Relaxed crystal structures

Fe2Ir (I41/amd), relaxed in r2SCAN:
{"group": "I4_1/amd", "origin": 1, "cell": {"a": 3.644, "c": 23.579}, "sites": [["Ir", "8e", 0, 0, 0.0831], ["Fe", "8e", 0, 0, 0.2497], ["Fe", "8e", 0, 0, 0.4154]]}

Fe2Ir (P-3m1), relaxed in r2SCAN:
{"group": "P-3m1", "cell": {"a": 4.19, "c": 5.143}, "sites": [["Ir", "2d", "1/3", "2/3", 0.3332], ["Fe", "1a", 0, 0, 0], ["Fe", "1b", 0, 0, 0.5], ["Fe", "2d", "1/3", "2/3", 0.8418]]}

Fe2Os (P-3m1), relaxed in r2SCAN:
{"group": "P-3m1", "cell": {"a": 4.146, "c": 5.098}, "sites": [["Os", "2d", "1/3", "2/3", 0.34], ["Fe", "1a", 0, 0, 0], ["Fe", "1b", 0, 0, 0.5], ["Fe", "2d", "1/3", "2/3", 0.845]]}

Fe2Ir (P4/nmm), relaxed in r2SCAN:
{"group": "P4/nmm", "origin": 1, "cell": {"a": 4.189, "c": 8.907}, "sites": [["Ir", "2c", 0, 0.5, 1.0003], ["Ir", "2c", 0, 0.5, 0.3366], ["Fe", "2c", 0, 0.5, 0.6655], ["Fe", "4f", 0, 0, 0.1719], ["Fe", "2b", 0, 0, 0.5]]}
